Relaxed structures from a DFT study of interstitial Al in NiAl (Pm-3m)

They can include metastable forms and reference structures, such as a clean host or a free molecule. Learned potentials proposed many of the starting structures, and made any amorphous part.

A periodic cell (54 Al and 54 Ni atoms), relaxed in r2SCAN:
108
Lattice="8.5913 8.5913 0 8.5913 0 8.5913 8.5913 0 -8.5913" pbc="T T T"
Al 10.023 1.432 -7.159
Al 12.887 4.296 -7.159
Al 15.751 7.159 -7.159
Ni 5.727 0 -5.728
Ni 8.591 0 -5.728
Ni 8.591 2.864 -5.728
Ni 11.455 2.864 -5.728
Ni 11.455 5.728 -5.728
Ni 14.319 5.728 -5.728
Al 7.159 1.432 -4.296
Al 10.023 1.432 -4.296
Al 12.887 1.432 -4.296
Al 10.023 4.296 -4.296
Al 12.887 4.296 -4.296
Al 15.751 4.296 -4.296
Al 12.887 7.159 -4.296
Al 15.751 7.159 -4.296
Al 18.614 7.159 -4.296
Ni 2.864 0 -2.864
Ni 5.728 0 -2.864
Ni 8.591 0 -2.864
Ni 11.455 0 -2.864
Ni 5.728 2.864 -2.864
Ni 8.591 2.864 -2.864
Ni 11.455 2.864 -2.864
Ni 14.319 2.864 -2.864
Ni 8.591 5.728 -2.864
Ni 11.455 5.728 -2.864
Ni 14.319 5.728 -2.864
Ni 17.183 5.728 -2.864
Al 4.296 1.432 -1.432
Al 7.159 1.432 -1.432
Al 10.023 1.432 -1.432
Al 12.887 1.432 -1.432
Al 15.751 1.432 -1.432
Al 7.159 4.296 -1.432
Al 10.023 4.296 -1.432
Al 12.887 4.296 -1.432
Al 15.751 4.296 -1.432
Al 18.614 4.296 -1.432
Al 10.023 7.159 -1.432
Al 12.887 7.159 -1.432
Al 15.751 7.159 -1.432
Al 18.614 7.159 -1.432
Al 21.478 7.159 -1.432
Ni 0 0 0
Ni 2.864 0 0
Ni 5.728 0 0
Ni 8.591 0 0
Ni 11.455 0 0
Ni 14.319 0 0
Ni 2.864 2.864 0
Ni 5.728 2.864 0
Ni 8.591 2.864 0
Ni 11.455 2.864 0
Ni 14.319 2.864 0
Ni 17.183 2.864 0
Ni 5.728 5.728 0
Ni 8.591 5.728 0
Ni 11.455 5.728 0
Ni 14.319 5.728 0
Ni 17.183 5.728 0
Ni 20.046 5.728 0
Al 4.296 1.432 1.432
Al 7.159 1.432 1.432
Al 10.023 1.432 1.432
Al 12.887 1.432 1.432
Al 15.751 1.432 1.432
Al 7.159 4.296 1.432
Al 10.023 4.296 1.432
Al 12.887 4.296 1.432
Al 15.751 4.296 1.432
Al 18.614 4.296 1.432
Al 10.023 7.159 1.432
Al 12.887 7.159 1.432
Al 15.751 7.159 1.432
Al 18.614 7.159 1.432
Al 21.478 7.159 1.432
Ni 2.864 0 2.864
Ni 5.728 0 2.864
Ni 8.591 0 2.864
Ni 11.455 0 2.864
Ni 5.728 2.864 2.864
Ni 8.591 2.864 2.864
Ni 11.455 2.864 2.864
Ni 14.319 2.864 2.864
Ni 8.591 5.728 2.864
Ni 11.455 5.728 2.864
Ni 14.319 5.728 2.864
Ni 17.183 5.728 2.864
Al 7.159 1.432 4.296
Al 10.023 1.432 4.296
Al 12.887 1.432 4.296
Al 10.023 4.296 4.296
Al 12.887 4.296 4.296
Al 15.751 4.296 4.296
Al 12.887 7.159 4.296
Al 15.751 7.159 4.296
Al 18.614 7.159 4.296
Ni 5.728 0 5.728
Ni 8.591 0 5.728
Ni 8.591 2.864 5.728
Ni 11.455 2.864 5.728
Ni 11.455 5.728 5.728
Ni 14.319 5.728 5.728
Al 10.023 1.432 7.159
Al 12.887 4.296 7.159
Al 15.751 7.159 7.159

A periodic cell (55 Al and 54 Ni atoms), relaxed in r2SCAN:
109
Lattice="8.5913 8.5913 0 8.5913 0 8.5913 8.5913 0 -8.5913" pbc="T T T"
Ni 11.402 2.832 -8.547
Al 15.38 6.951 -7.28
Al 12.865 4.297 -7.163
Al 9.998 1.432 -7.025
Ni 17.179 7.872 -6.558
Ni 11.501 2.897 -5.749
Ni 11.449 5.718 -5.71
Ni 14.268 5.687 -5.671
Ni 14.308 8.581 -5.726
Ni 8.593 0.67 -5.001
Al 15.807 7.212 -4.357
Al 18.559 7.212 -4.358
Al 12.946 1.431 -4.298
Al 10.053 4.33 -4.257
Al 12.905 4.284 -4.3
Al 15.769 4.297 -4.316
Al 12.885 7.164 -4.306
Al 6.86 1.591 -4.135
Al 10.324 1.593 -4.135
Ni 8.591 2.817 -2.904
Ni 14.346 2.886 -2.906
Ni 11.534 5.692 -2.878
Ni 14.373 5.749 -2.899
Ni 19.993 5.749 -2.9
Ni 17.184 5.75 -2.898
Ni 11.466 8.58 -2.871
Ni 11.565 2.958 -2.769
Ni 8.592 5.728 -2.84
Ni 14.287 8.549 -2.85
Ni 20.078 8.55 -2.85
Ni 8.593 0.049 -2.719
Al 15.692 1.497 -1.503
Al 10.157 7.059 -1.518
Al 4.281 1.432 -1.437
Al 12.902 1.432 -1.437
Al 7.126 1.455 -1.402
Al 10.058 1.456 -1.401
Al 7.179 4.284 -1.426
Al 10.005 4.285 -1.425
Al 13.014 4.282 -1.433
Al 15.784 4.297 -1.436
Al 18.582 4.297 -1.436
Al 12.925 7.155 -1.426
Al 15.761 7.161 -1.431
Al 18.605 7.161 -1.431
Al 21.441 7.154 -1.426
Ni 11.581 5.611 -0.109
Ni 2.857 0.047 -0.029
Ni 5.729 0.015 -0.007
Ni 8.592 0.013 -0.017
Ni 11.455 0.014 -0.007
Ni 14.328 0.048 -0.03
Ni 14.372 2.832 0.043
Ni 17.183 2.783 0.007
Ni 5.684 2.867 -0.006
Ni 8.592 2.854 -0.006
Ni 11.5 2.868 -0.005
Ni 14.368 5.713 0.001
Ni 17.183 5.722 -0.001
Ni 19.998 5.713 0.001
Ni 8.592 5.866 0.04
Al 10.392 6.954 1.314
Al 4.299 1.419 1.437
Al 7.157 1.431 1.425
Al 10.027 1.431 1.425
Al 12.885 1.419 1.437
Al 7.133 4.26 1.395
Al 10.05 4.261 1.395
Al 12.911 4.297 1.429
Al 15.772 4.293 1.442
Al 18.594 4.293 1.442
Al 12.97 7.154 1.423
Al 15.768 7.157 1.433
Al 18.598 7.157 1.433
Al 21.395 7.154 1.423
Al 15.777 1.433 1.568
Ni 5.73 2.867 2.848
Ni 8.592 2.876 2.841
Ni 11.453 2.866 2.847
Ni 14.273 2.898 2.844
Ni 8.591 5.608 2.8
Ni 17.183 8.587 2.835
Ni 17.184 2.995 2.947
Ni 11.507 5.688 2.919
Ni 14.326 5.718 2.881
Ni 17.183 5.708 2.891
Ni 11.467 8.584 2.866
Ni 14.346 8.588 2.866
Ni 20.02 8.588 2.866
Al 7.185 1.414 4.284
Al 9.998 1.413 4.284
Al 12.83 1.43 4.293
Al 10.006 4.297 4.275
Al 12.868 4.284 4.291
Al 15.722 4.329 4.334
Al 12.889 7.164 4.286
Al 15.759 7.162 4.298
Al 18.607 7.162 4.298
Ni 8.592 2.868 5.708
Ni 11.428 2.884 5.685
Ni 14.241 5.692 5.713
Ni 14.309 8.579 5.721
Ni 14.211 2.958 5.821
Ni 17.182 8.557 5.851
Al 10.082 1.495 7.09
Al 15.617 7.058 7.072
Al 12.759 4.281 7.157
Ni 14.193 5.607 8.479
Al 17.181 8.522 8.476

A periodic cell (55 Al and 54 Ni atoms), relaxed in r2SCAN:
109
Lattice="8.5913 8.5913 0 8.5913 0 8.5913 8.5913 0 -8.5913" pbc="T T T"
Al 9.928 1.329 -7.287
Al 15.781 7.191 -7.182
Al 13.013 4.293 -7.127
Ni 11.486 0.136 -5.722
Ni 13.479 2.141 -5.72
Ni 8.706 2.828 -5.721
Al 11.33 2.792 -5.721
Ni 11.452 5.644 -5.721
Ni 17.135 5.678 -5.721
Ni 14.394 5.856 -5.721
Ni 14.337 8.568 -5.721
Ni 17.198 8.589 -5.721
Al 7.153 1.432 -4.298
Al 13.013 4.293 -4.316
Al 18.612 7.146 -4.308
Al 12.888 7.154 -4.31
Al 15.781 7.191 -4.26
Al 9.928 1.329 -4.156
Al 9.944 4.357 -4.229
Al 15.902 4.454 -3.99
Al 12.758 1.221 -3.919
Ni 11.418 2.909 -2.865
Ni 11.49 5.694 -2.909
Ni 14.327 8.579 -2.865
Ni 8.575 2.849 -2.847
Ni 14.311 2.852 -2.847
Ni 20.032 5.729 -2.812
Ni 14.289 5.759 -2.812
Ni 17.159 8.554 -2.779
Ni 17.267 5.82 -2.749
Ni 19.925 8.469 -2.731
Al 10.012 7.143 -1.552
Al 4.278 1.423 -1.509
Al 7.148 4.292 -1.483
Al 7.14 1.434 -1.427
Al 10.021 1.425 -1.388
Al 15.731 1.434 -1.424
Al 10.009 4.293 -1.44
Al 12.884 4.28 -1.423
Al 15.739 4.292 -1.368
Al 18.6 4.293 -1.411
Al 15.738 7.145 -1.407
Al 12.875 7.159 -1.448
Al 21.466 7.159 -1.403
Al 12.869 1.424 -1.343
Al 18.603 7.143 -1.298
Ni 8.676 5.82 -0.102
Ni 11.334 8.47 -0.119
Ni 8.597 2.818 -0.026
Ni 17.166 2.848 -0.004
Ni 5.72 2.852 -0.005
Ni 11.44 2.876 0.007
Ni 14.312 2.858 0.033
Ni 20.01 2.909 0.013
Ni 11.441 5.729 -0.039
Ni 14.294 5.728 0.008
Ni 17.131 5.747 0.033
Ni 22.881 5.759 -0.039
Ni 14.367 8.549 -0.044
Ni 22.919 8.579 0.014
Ni 8.547 0.019 0.06
Ni 20.081 5.694 0.058
Ni 20.038 8.574 0.055
Al 4.168 1.222 1.069
Al 7.311 4.453 1.138
Al 10.016 1.431 1.448
Al 15.744 1.432 1.447
Al 10.044 4.317 1.403
Al 12.871 4.293 1.435
Al 18.536 4.356 1.378
Al 12.841 7.121 1.412
Al 12.879 1.427 1.455
Al 7.089 1.482 1.494
Al 15.73 4.275 1.463
Al 10.021 7.146 1.457
Al 15.722 7.157 1.456
Al 18.602 7.158 1.471
Al 21.479 7.154 1.459
Ni 8.548 0.019 2.87
Ni 8.728 2.912 2.87
Ni 11.429 2.875 2.87
Ni 14.281 2.858 2.87
Ni 6.446 3.529 2.87
Ni 11.439 5.714 2.87
Ni 14.287 5.737 2.87
Ni 17.157 5.727 2.87
Ni 14.246 8.469 2.87
Ni 20.036 8.582 2.87
Al 7.089 1.482 4.246
Al 10.016 1.431 4.292
Al 12.879 1.427 4.285
Al 10.044 4.317 4.337
Al 12.871 4.293 4.305
Al 15.73 4.275 4.277
Al 12.841 7.121 4.328
Al 15.722 7.157 4.284
Al 18.601 7.158 4.269
Ni 8.547 0.019 5.68
Ni 11.44 2.876 5.733
Ni 14.312 2.858 5.707
Ni 14.294 5.728 5.732
Ni 17.131 5.746 5.707
Ni 20.038 8.573 5.685
Ni 8.596 2.818 5.766
Ni 14.367 8.548 5.784
Al 10.02 1.424 7.128
Al 15.737 7.145 7.147
Al 12.883 4.28 7.163
Ni 17.159 8.554 8.519

A periodic cell (55 Al and 54 Ni atoms), relaxed in r2SCAN:
109
Lattice="8.5913 8.5913 0 8.5913 0 8.5913 8.5913 0 -8.5913" pbc="T T T"
Ni 8.725 0.111 -8.482
Al 15.737 7.13 -7.195
Al 12.899 4.326 -7.126
Al 10.023 0.644 -6.371
Ni 8.725 2.755 -5.838
Ni 11.319 2.755 -5.838
Ni 14.294 2.863 -5.73
Ni 14.294 5.719 -5.725
Ni 17.136 5.709 -5.685
Ni 16.796 8.418 -5.554
Al 7.145 1.468 -4.267
Al 12.899 1.467 -4.267
Al 10.022 4.281 -4.312
Al 12.829 4.267 -4.326
Al 15.708 4.292 -4.301
Al 12.858 7.164 -4.301
Al 18.614 7.204 -4.34
Al 15.647 7.045 -4.182
Al 10.022 1.454 -4.072
Ni 5.751 2.868 -2.874
Ni 14.294 2.868 -2.874
Ni 17.136 2.908 -2.883
Ni 8.623 5.728 -2.865
Ni 11.422 5.728 -2.865
Ni 14.181 5.728 -2.865
Ni 17.231 5.728 -2.865
Ni 19.996 5.728 -2.865
Ni 14.294 8.588 -2.856
Ni 8.58 2.881 -2.818
Ni 11.464 2.881 -2.818
Ni 17.136 8.548 -2.846
Ni 20.091 8.548 -2.846
Al 4.308 1.397 -1.463
Al 15.737 1.398 -1.462
Al 15.647 4.41 -1.547
Al 7.156 1.422 -1.428
Al 10.022 1.416 -1.393
Al 12.889 1.422 -1.428
Al 7.187 4.292 -1.428
Al 10.022 4.281 -1.417
Al 12.858 4.292 -1.428
Al 18.614 4.252 -1.389
Al 10.023 7.176 -1.417
Al 12.829 7.189 -1.403
Al 15.707 7.164 -1.429
Al 18.613 7.167 -1.426
Al 21.52 7.164 -1.428
Ni 3.249 3.038 -0.176
Ni 16.796 3.039 -0.175
Ni 5.703 0.002 0.001
Ni 14.342 0.002 0.001
Ni 5.768 2.882 -0.019
Ni 8.562 2.852 0.011
Ni 11.483 2.852 0.011
Ni 14.277 2.883 -0.019
Ni 5.751 5.738 -0.004
Ni 8.58 5.682 -0.017
Ni 11.464 5.681 -0.017
Ni 14.294 5.737 -0.004
Ni 17.136 5.747 -0.044
Ni 20.091 5.747 -0.044
Ni 17.167 8.587 -0.006
Ni 20.06 8.587 -0.006
Ni 2.729 0.111 0.109
Al 18.614 2.221 0.642
Al 4.311 1.433 1.431
Al 7.148 1.433 1.431
Al 10.022 1.433 1.431
Al 12.896 1.433 1.431
Al 15.734 1.433 1.431
Al 7.156 4.291 1.442
Al 10.022 4.257 1.448
Al 12.889 4.291 1.442
Al 10.022 6.936 1.409
Al 12.899 7.13 1.396
Al 15.747 7.165 1.42
Al 18.614 7.199 1.414
Al 21.48 7.165 1.42
Al 15.737 4.326 1.466
Al 18.613 4.521 1.453
Ni 8.562 0.013 2.851
Ni 11.483 0.013 2.851
Ni 8.576 2.87 2.868
Ni 11.469 2.87 2.868
Ni 14.342 2.863 2.861
Ni 11.5 5.709 2.906
Ni 14.342 5.719 2.866
Ni 17.172 5.775 2.88
Ni 20.056 5.775 2.879
Ni 14.359 8.574 2.881
Ni 22.868 8.574 2.881
Ni 11.84 8.417 3.037
Al 7.156 1.443 4.29
Al 10.022 1.449 4.255
Al 12.889 1.443 4.29
Al 10.023 4.29 4.288
Al 12.928 4.292 4.29
Al 15.807 4.267 4.265
Al 15.778 7.165 4.29
Al 18.614 7.176 4.279
Al 12.989 7.045 4.409
Ni 11.5 2.908 5.708
Ni 14.455 5.728 5.727
Ni 14.342 8.588 5.736
Ni 17.172 8.575 5.68
Ni 20.056 8.575 5.68
Al 10.023 1.411 6.934
Al 12.989 4.411 7.044
Al 15.807 7.19 7.188

A periodic cell (55 Al and 54 Ni atoms), relaxed in r2SCAN:
109
Lattice="8.5913 8.5913 0 8.5913 0 8.5913 8.5913 0 -8.5913" pbc="T T T"
Ni 11.441 2.845 -8.58
Ni 14.337 5.741 -8.58
Al 9.99 1.372 -7.211
Al 12.876 4.306 -7.199
Al 15.81 7.192 -7.211
Ni 11.424 2.822 -5.785
Ni 14.291 2.892 -5.77
Ni 14.36 5.758 -5.785
Ni 11.491 0.038 -5.677
Ni 8.646 2.862 -5.711
Ni 17.144 5.692 -5.677
Ni 14.32 8.536 -5.711
Ni 17.204 8.57 -5.722
Al 12.8 4.383 -4.496
Al 10.023 1.416 -4.29
Al 12.91 1.431 -4.291
Al 10.018 4.305 -4.342
Al 15.752 4.272 -4.291
Al 12.877 7.165 -4.342
Al 15.767 7.159 -4.29
Al 7.165 1.426 -4.23
Al 18.629 7.145 -4.215
Ni 14.019 3.163 -3.052
Ni 11.509 5.674 -2.963
Ni 11.476 0.004 -2.859
Ni 8.626 2.861 -2.867
Ni 11.428 2.904 -2.924
Ni 17.179 5.707 -2.859
Ni 14.279 5.754 -2.924
Ni 14.322 8.556 -2.867
Ni 5.731 2.86 -2.823
Ni 20.055 5.719 -2.817
Ni 17.185 8.589 -2.835
Al 15.357 1.827 -1.986
Al 10.14 7.043 -1.697
Al 12.81 1.484 -1.471
Al 10.046 4.275 -1.456
Al 15.699 4.373 -1.471
Al 12.908 7.137 -1.456
Al 4.318 1.414 -1.422
Al 7.165 1.427 -1.42
Al 10.027 1.437 -1.435
Al 7.177 4.273 -1.422
Al 12.85 4.332 -1.381
Al 18.621 4.296 -1.415
Al 15.746 7.156 -1.435
Al 18.611 7.163 -1.419
Al 21.478 7.153 -1.415
Al 16.442 0.74 -0.301
Ni 8.584 0.007 -0.012
Ni 11.47 0.02 -0.005
Ni 14.233 0.086 -0.036
Ni 14.384 2.799 0.004
Ni 5.733 2.858 0.006
Ni 8.615 2.88 0.003
Ni 11.45 2.876 0.014
Ni 17.096 2.949 -0.037
Ni 8.662 5.584 0.029
Ni 14.307 5.733 0.014
Ni 17.162 5.713 -0.005
Ni 20.045 5.729 -0.005
Ni 11.406 5.777 0.017
Ni 11.598 8.52 0.029
Ni 14.302 8.568 0.003
Ni 9.28 7.903 0.1
Al 4.309 1.422 1.429
Al 7.158 1.433 1.412
Al 10.025 1.434 1.43
Al 7.169 4.282 1.429
Al 12.892 4.29 1.423
Al 18.596 4.288 1.407
Al 15.748 7.158 1.43
Al 18.596 7.178 1.396
Al 21.486 7.178 1.407
Al 12.865 1.455 1.457
Al 10.06 4.258 1.481
Al 15.727 4.317 1.457
Al 12.925 7.122 1.481
Al 15.606 1.577 1.763
Al 10.211 6.971 1.779
Ni 8.591 0 2.817
Ni 19.997 5.776 2.78
Ni 11.455 0.016 2.854
Ni 8.615 2.867 2.869
Ni 11.465 2.854 2.908
Ni 14.329 5.718 2.908
Ni 17.166 5.728 2.854
Ni 14.316 8.567 2.869
Ni 14.224 2.958 2.961
Ni 11.573 5.61 2.995
Al 7.156 1.435 4.163
Al 10.014 1.404 4.303
Al 12.909 1.422 4.306
Al 10.03 4.286 4.326
Al 15.76 4.274 4.306
Al 12.896 7.152 4.326
Al 15.778 7.169 4.303
Al 18.591 7.183 4.251
Al 12.901 4.281 4.407
Ni 11.5 0.006 5.674
Ni 8.698 2.852 5.743
Ni 17.176 5.682 5.674
Ni 14.332 8.485 5.744
Ni 11.457 2.836 5.76
Ni 14.347 5.725 5.76
Ni 8.468 0.123 5.862
Al 10.12 1.372 7.19
Al 12.895 4.287 7.189
Al 15.811 7.062 7.19

A periodic cell (55 Al and 54 Ni atoms), relaxed in r2SCAN:
109
Lattice="8.5913 8.5913 0 8.5913 0 8.5913 8.5913 0 -8.5913" pbc="T T T"
Al 12.886 4.34 -7.174
Al 10.157 1.553 -7.069
Al 15.381 7.314 -6.962
Ni 17.183 8.585 -5.876
Ni 11.534 2.913 -5.703
Ni 14.269 5.705 -5.698
Ni 11.581 0.146 -5.619
Ni 17.183 5.825 -5.618
Al 7.178 1.46 -4.295
Al 10.005 1.46 -4.295
Al 13.015 1.468 -4.292
Al 10.053 4.291 -4.34
Al 12.905 4.334 -4.294
Al 15.769 4.35 -4.306
Al 12.865 7.197 -4.308
Al 15.725 7.231 -4.27
Al 18.641 7.231 -4.27
Ni 11.564 2.804 -2.969
Ni 5.683 0.04 -2.878
Ni 8.592 0.041 -2.863
Ni 11.501 0.04 -2.878
Ni 14.346 2.94 -2.896
Ni 17.183 2.915 -2.876
Ni 11.501 5.783 -2.908
Ni 14.321 5.778 -2.877
Ni 17.183 5.785 -2.886
Ni 20.045 5.778 -2.877
Ni 8.592 2.937 -2.827
Al 6.86 4.17 -1.602
Al 10.323 4.169 -1.603
Al 7.125 1.436 -1.466
Al 10.059 1.436 -1.466
Al 15.691 1.536 -1.505
Al 4.282 1.472 -1.442
Al 12.902 1.472 -1.442
Al 12.945 4.332 -1.441
Al 15.776 4.341 -1.424
Al 18.59 4.342 -1.424
Al 9.998 7.059 -1.442
Al 12.89 7.188 -1.429
Al 15.748 7.2 -1.442
Al 18.618 7.2 -1.441
Al 21.476 7.188 -1.43
Ni 8.592 5.035 -0.678
Ni 2.858 0.062 -0.058
Ni 14.326 0.062 -0.058
Ni 8.592 2.752 -0.061
Ni 5.729 0.041 -0.025
Ni 11.455 0.041 -0.025
Ni 8.592 0.052 -0.024
Ni 17.183 2.775 0.023
Ni 5.696 2.884 0.033
Ni 11.487 2.884 0.033
Ni 14.309 2.905 0.003
Ni 20.058 2.906 0.003
Ni 11.466 5.76 -0.001
Ni 14.346 5.76 -0.007
Ni 17.183 5.791 -0.007
Ni 20.02 5.76 -0.007
Ni 22.899 5.761 -0.001
Al 17.183 0.15 0.059
Ni 8.591 6.592 0.71
Al 4.334 1.46 1.426
Al 7.17 1.465 1.42
Al 10.014 1.465 1.421
Al 12.85 1.46 1.427
Al 12.889 4.34 1.417
Al 15.76 4.328 1.419
Al 18.606 4.328 1.419
Al 7.216 4.392 1.369
Al 9.968 4.391 1.369
Al 12.97 7.202 1.427
Al 15.768 7.193 1.425
Al 18.598 7.193 1.424
Al 21.395 7.203 1.428
Al 15.618 1.553 1.522
Al 10.393 7.313 1.629
Ni 5.781 2.933 2.832
Ni 8.592 2.932 2.832
Ni 11.402 2.934 2.832
Ni 5.777 0.033 2.869
Ni 8.592 0.035 2.86
Ni 11.407 0.034 2.869
Ni 14.241 2.913 2.888
Ni 17.183 2.874 2.853
Ni 11.506 5.705 2.894
Ni 14.327 5.744 2.864
Ni 17.183 5.735 2.874
Ni 20.039 5.744 2.864
Ni 14.193 0.147 2.973
Al 7.193 1.47 4.284
Al 9.991 1.47 4.285
Al 12.76 1.469 4.3
Al 10.005 4.35 4.285
Al 12.869 4.334 4.297
Al 15.722 4.291 4.252
Al 12.91 7.197 4.283
Al 15.772 7.184 4.288
Al 18.594 7.184 4.288
Ni 14.211 2.804 5.622
Ni 17.183 5.678 5.587
Ni 11.429 2.94 5.696
Ni 14.274 5.783 5.684
Ni 14.371 8.582 5.748
Ni 19.995 8.582 5.748
Ni 8.592 0.029 5.798
Al 10.084 1.536 7.086
Al 15.777 7.059 7.149
Al 12.83 4.332 7.151

A periodic cell (55 Al and 54 Ni atoms), relaxed in r2SCAN:
109
Lattice="8.5913 8.5913 0 8.5913 0 8.5913 8.5913 0 -8.5913" pbc="T T T"
Ni 8.766 0.168 -8.195
Ni 14.145 5.546 -8.195
Al 15.751 7.153 -7.133
Al 10.138 1.54 -7.046
Al 12.773 4.175 -7.046
Ni 8.609 0.011 -5.676
Ni 14.315 2.848 -5.693
Ni 8.595 2.866 -5.693
Ni 11.446 5.717 -5.693
Ni 14.301 5.703 -5.676
Ni 20.056 8.588 -5.693
Ni 11.455 2.857 -5.58
Al 7.148 1.42 -4.288
Al 10.019 1.421 -4.257
Al 12.891 4.293 -4.257
Al 15.761 4.294 -4.288
Al 18.609 7.142 -4.288
Al 12.892 7.163 -4.288
Al 15.751 7.153 -4.295
Al 12.916 1.396 -4.228
Al 9.993 4.318 -4.228
Ni 11.408 0.01 -2.864
Ni 8.608 2.81 -2.864
Ni 14.302 2.904 -2.863
Ni 11.501 5.704 -2.864
Ni 14.331 5.733 -2.882
Ni 17.188 5.715 -2.868
Ni 14.314 8.59 -2.868
Ni 17.17 8.572 -2.882
Ni 11.455 2.857 -2.821
Al 4.302 1.418 -1.421
Al 7.142 1.386 -1.421
Al 10.008 1.41 -1.422
Al 12.902 1.409 -1.421
Al 15.728 1.649 -1.421
Al 7.181 4.065 -1.421
Al 10.007 4.304 -1.421
Al 12.902 4.304 -1.421
Al 15.767 4.328 -1.421
Al 18.608 4.295 -1.421
Al 10.247 7.131 -1.421
Al 18.575 7.136 -1.421
Al 12.926 7.169 -1.421
Al 15.751 7.152 -1.421
Al 21.254 7.175 -1.422
Ni 8.481 5.83 -0.124
Ni 23.02 8.474 -0.124
Ni 11.408 0.01 0.021
Ni 8.608 2.81 0.021
Ni 11.455 2.857 -0.022
Ni 14.302 2.904 0.021
Ni 11.501 5.704 0.021
Ni 14.331 5.733 0.039
Ni 17.188 5.715 0.025
Ni 14.314 8.59 0.025
Ni 17.17 8.572 0.039
Ni 2.883 0.037 0.056
Ni 5.684 2.838 0.056
Ni 17.226 2.876 0.056
Ni 20.027 5.677 0.056
Al 7.148 1.42 1.445
Al 10.018 1.421 1.414
Al 12.916 1.396 1.385
Al 9.993 4.318 1.385
Al 12.891 4.293 1.414
Al 15.761 4.294 1.445
Al 18.609 7.142 1.445
Al 12.892 7.163 1.445
Al 4.3 1.421 1.485
Al 15.716 1.455 1.455
Al 7.194 4.259 1.456
Al 18.61 4.293 1.485
Al 10.053 7.118 1.456
Al 15.751 7.153 1.452
Al 21.448 7.187 1.455
Ni 11.454 2.857 2.738
Ni 8.609 0.011 2.833
Ni 14.3 5.702 2.833
Ni 14.315 2.848 2.85
Ni 8.595 2.866 2.85
Ni 8.59 5.722 2.851
Ni 11.446 5.717 2.85
Ni 17.181 5.722 2.898
Ni 14.32 8.583 2.898
Ni 20.055 8.588 2.85
Ni 22.911 8.583 2.85
Al 10.137 1.539 4.203
Al 12.772 4.174 4.203
Al 12.891 1.421 4.264
Al 7.125 1.455 4.293
Al 10.019 4.293 4.264
Al 15.786 4.259 4.293
Al 18.644 7.118 4.293
Al 12.857 7.187 4.293
Al 15.75 7.152 4.29
Ni 8.765 0.167 5.353
Ni 14.144 5.546 5.352
Ni 11.474 0.036 5.692
Ni 14.275 2.838 5.692
Ni 8.635 2.876 5.693
Ni 11.436 5.677 5.692
Ni 11.455 2.857 5.787
Ni 17.072 5.831 5.873
Ni 14.429 8.475 5.873
Al 9.979 1.381 7.17
Al 12.931 4.333 7.17
Al 14.961 6.364 7.169
Al 16.539 7.941 7.171
Ni 11.455 2.857 8.552

A periodic cell (55 Al and 54 Ni atoms), relaxed in r2SCAN:
109
Lattice="8.5913 8.5913 0 8.5913 0 8.5913 8.5913 0 -8.5913" pbc="T T T"
Ni 14.291 5.682 -8.571
Al 9.998 1.427 -7.173
Al 12.881 4.263 -7.162
Al 15.775 7.142 -7.127
Ni 11.445 0.027 -5.725
Ni 11.445 2.827 -5.725
Ni 8.598 2.869 -5.679
Ni 11.445 5.587 -5.725
Ni 14.305 5.699 -5.716
Ni 17.176 5.747 -5.735
Ni 14.265 8.541 -5.707
Ni 17.189 8.577 -5.679
Al 7.132 1.427 -4.254
Al 9.998 1.427 -4.278
Al 12.893 1.427 -4.278
Al 12.906 4.234 -4.264
Al 10.009 4.263 -4.289
Al 15.706 4.304 -4.323
Al 12.881 7.112 -4.289
Al 15.73 7.152 -4.288
Al 18.6 7.183 -4.289
Ni 17.347 3.245 -3.036
Ni 11.399 2.869 -2.878
Ni 8.599 5.682 -2.88
Ni 11.454 5.699 -2.865
Ni 14.31 5.699 -2.86
Ni 20.046 5.747 -2.865
Ni 17.191 5.764 -2.879
Ni 11.464 8.541 -2.905
Ni 14.304 8.572 -2.867
Ni 19.99 8.576 -2.878
Ni 14.419 0.13 -2.751
Ni 14.419 2.724 -2.752
Ni 8.569 2.888 -2.849
Ni 17.16 8.558 -2.849
Al 12.653 1.427 -1.452
Al 12.847 4.304 -1.464
Al 21.439 7.142 -1.464
Al 4.325 1.427 -1.446
Al 7.149 1.427 -1.43
Al 9.974 1.427 -1.413
Al 7.149 4.301 -1.43
Al 10.008 4.294 -1.419
Al 15.741 4.308 -1.43
Al 18.634 4.304 -1.395
Al 10.043 7.142 -1.395
Al 15.741 7.145 -1.43
Al 12.882 7.152 -1.44
Al 18.599 7.152 -1.419
Al 14.952 1.427 -0.641
Ni 17.062 0.13 -0.108
Ni 17.063 2.724 -0.108
Ni 2.9 2.869 0.019
Ni 5.73 2.888 -0.01
Ni 8.586 2.874 0.007
Ni 11.426 2.905 0.046
Ni 8.58 5.747 0.001
Ni 11.436 5.747 0.006
Ni 17.171 5.699 0.001
Ni 20.027 5.699 0.006
Ni 14.291 5.764 0.02
Ni 20.018 8.541 0.046
Ni 11.492 8.576 0.019
Ni 14.321 8.558 -0.01
Ni 17.178 8.572 0.007
Ni 14.134 3.245 0.177
Ni 22.726 8.201 0.176
Al 4.301 1.427 1.419
Al 7.166 1.427 1.395
Al 10.007 1.427 1.428
Al 12.921 1.427 1.39
Al 18.575 4.234 1.405
Al 7.16 4.294 1.429
Al 10.009 4.333 1.43
Al 18.6 7.112 1.43
Al 9.984 7.212 1.405
Al 12.881 7.183 1.43
Al 15.751 7.152 1.429
Al 15.776 4.304 1.464
Al 12.762 4.394 1.549
Al 21.354 7.052 1.548
Al 15.763 1.427 1.659
Ni 5.701 2.869 2.82
Ni 8.625 2.905 2.847
Ni 17.216 8.541 2.847
Ni 14.292 8.576 2.819
Ni 11.445 0.045 2.866
Ni 11.445 2.81 2.866
Ni 14.265 2.905 2.885
Ni 14.305 5.747 2.875
Ni 17.176 5.699 2.857
Ni 11.445 5.859 2.866
Al 7.127 1.427 4.074
Al 10.128 4.394 4.183
Al 18.719 7.052 4.184
Al 9.969 1.427 4.342
Al 12.883 1.427 4.304
Al 12.881 4.333 4.302
Al 15.73 4.294 4.303
Al 15.706 7.142 4.268
Al 12.906 7.212 4.327
Ni 17.347 8.201 5.556
Ni 11.464 2.905 5.686
Ni 14.303 2.874 5.725
Ni 14.31 5.747 5.731
Al 7.938 1.427 6.373
Al 10.238 1.427 7.184
Al 12.882 4.294 7.151
Al 15.741 7.138 7.162
